Relaxed point defects in Fe2Co (P-3m1)

Each is one defect in a periodic cell, named by the atoms that it adds and removes. Nearby atoms may have rearranged, and its site needn't be the most stable one. Unless it was free, the lattice is the bulk crystal's, which may come from another functional.

One Fe vacancy (Co24Fe47, net moment 171 μB), relaxed in r2SCAN:
71
Lattice="8.0194 0 -4.9187 -4.0097 6.945 -4.9187 4.0097 6.945 4.9187" pbc="T T T"
Fe 4.01 6.945 -7.453
Co 2.013 5.791 -6.568
Co 6.007 5.793 -6.568
Co 4.009 9.251 -6.568
Fe 4.013 4.63 -5.74
Fe 2.003 8.1 -5.74
Fe 6.013 8.105 -5.74
Fe 2.005 3.472 -4.919
Fe 6.021 3.456 -4.917
Fe -0.017 6.948 -4.917
Fe 4.01 6.945 -4.928
Fe 6.025 10.431 -4.917
Fe 8.018 2.237 -4.124
Fe 4.004 2.312 -4.095
Fe -2.072 5.827 -4.124
Fe 2.001 5.791 -4.099
Fe 6.014 5.783 -4.099
Fe 0 9.266 -4.095
Fe 4.014 9.261 -4.099
Fe 8.025 9.256 -4.095
Fe 6.082 12.77 -4.124
Co 6.002 1.163 -3.269
Co -0.013 4.64 -3.288
Co 4.007 4.629 -3.28
Co 8.017 4.613 -3.288
Co -1.994 8.111 -3.269
Co 2.006 8.105 -3.28
Co 6.016 8.101 -3.28
Co 4.025 11.581 -3.288
Co 8.021 11.561 -3.269
Fe 4.01 0 -2.459
Fe -2.005 3.472 -2.459
Fe 2 3.474 -2.46
Fe 6.011 3.47 -2.458
Fe -0.001 6.95 -2.458
Fe 4.01 6.945 -2.459
Fe 8.02 6.94 -2.46
Fe 2.009 10.42 -2.46
Fe 6.019 10.416 -2.458
Co -0.002 2.329 -1.649
Co 3.994 2.309 -1.631
Co 2.003 5.789 -1.639
Co 6.014 5.785 -1.639
Co 10.013 5.779 -1.649
Co 8.033 9.25 -1.631
Co 0.002 9.277 -1.631
Co 4.012 9.26 -1.639
Co 2.018 12.727 -1.649
Fe 1.937 1.12 -0.795
Fe -0.005 4.634 -0.824
Fe 4.005 4.629 -0.819
Fe 8.019 4.624 -0.824
Fe 2.006 8.107 -0.819
Fe 6.018 8.099 -0.819
Fe 10.091 8.063 -0.795
Fe 4.015 11.578 -0.824
Fe 0.001 11.653 -0.795
Fe 1.994 3.459 -0.001
Fe 6.015 3.472 0
Fe 0 6.945 0
Fe 4.01 6.945 0.009
Fe 8.037 6.942 -0.001
Fe 1.999 10.434 -0.001
Fe 2.006 5.785 0.822
Fe 6.016 5.79 0.822
Fe 4.007 9.26 0.822
Co 4.01 4.639 1.65
Co 2.012 8.097 1.65
Co 6.006 8.099 1.65
Fe 2.005 3.472 2.459
Fe 4.01 6.945 2.534

One Co vacancy (Co23Fe48, net moment 171.2 μB), relaxed in r2SCAN:
71
Lattice="8.0194 0 -4.9187 -4.0097 6.945 -4.9187 4.0097 6.945 4.9187" pbc="T T T"
Fe 6.016 3.478 -7.374
Fe 4.011 7.016 -7.352
Fe 5.952 10.383 -7.352
Co 2.013 5.796 -6.556
Co 6.01 5.798 -6.557
Fe 2.059 8.133 -5.764
Fe 5.961 8.135 -5.764
Fe 4.014 4.629 -5.745
Fe 8.021 0.011 -4.908
Fe 2.006 3.47 -4.918
Fe 6.023 3.466 -4.908
Fe 0.011 6.948 -4.924
Fe 4.011 6.928 -4.908
Fe 8.011 6.953 -4.924
Fe 6.029 10.427 -4.908
Fe 4.01 9.26 -4.171
Fe 4.009 2.311 -4.096
Fe -2.001 5.789 -4.096
Fe 2.009 5.784 -4.095
Fe 6.014 5.787 -4.095
Fe 0 9.261 -4.095
Fe 8.02 9.265 -4.095
Fe 6.016 12.732 -4.095
Fe 8.019 2.315 -4.01
Co 6 1.147 -3.293
Co 0.003 4.629 -3.282
Co 4.021 4.621 -3.277
Co 8.018 4.648 -3.293
Co -1.989 8.095 -3.293
Co 2.012 8.104 -3.292
Co 6.009 8.108 -3.292
Co 4.008 11.568 -3.292
Co 8.022 11.589 -3.277
Fe 2.009 3.469 -2.455
Fe 0.005 6.947 -2.46
Fe 4.014 6.947 -2.458
Fe 8.015 6.949 -2.46
Fe 2.004 10.413 -2.458
Fe 6.011 10.42 -2.458
Fe 4.009 13.884 -2.46
Fe 6.075 3.436 -2.434
Co 0 2.315 -1.626
Co 4.021 2.313 -1.638
Co 2.006 5.787 -1.638
Co 6.018 5.776 -1.638
Co 10.017 5.778 -1.638
Co -0.012 9.263 -1.638
Co 4.01 9.26 -1.646
Co 8.019 9.261 -1.638
Co 2.004 12.732 -1.638
Fe 2.006 1.16 -0.828
Fe -0.003 4.63 -0.828
Fe 4.007 4.627 -0.826
Fe 8.018 4.568 -0.846
Fe 2.001 8.106 -0.83
Fe 6.014 8.098 -0.83
Fe 10.026 8.1 -0.828
Fe -0.001 11.579 -0.826
Fe 4.014 11.576 -0.83
Fe 1.995 3.468 0.011
Fe 5.999 3.48 0.01
Fe 4.007 6.945 0
Fe 8.017 6.934 -0.006
Fe 2.006 10.42 0
Fe 2.002 5.79 0.823
Fe 6.01 5.785 0.824
Fe 4.01 9.26 0.825
Co 3.996 4.625 1.642
Co 2.004 8.106 1.637
Co 6.012 8.1 1.637
Fe 4.004 6.943 2.464
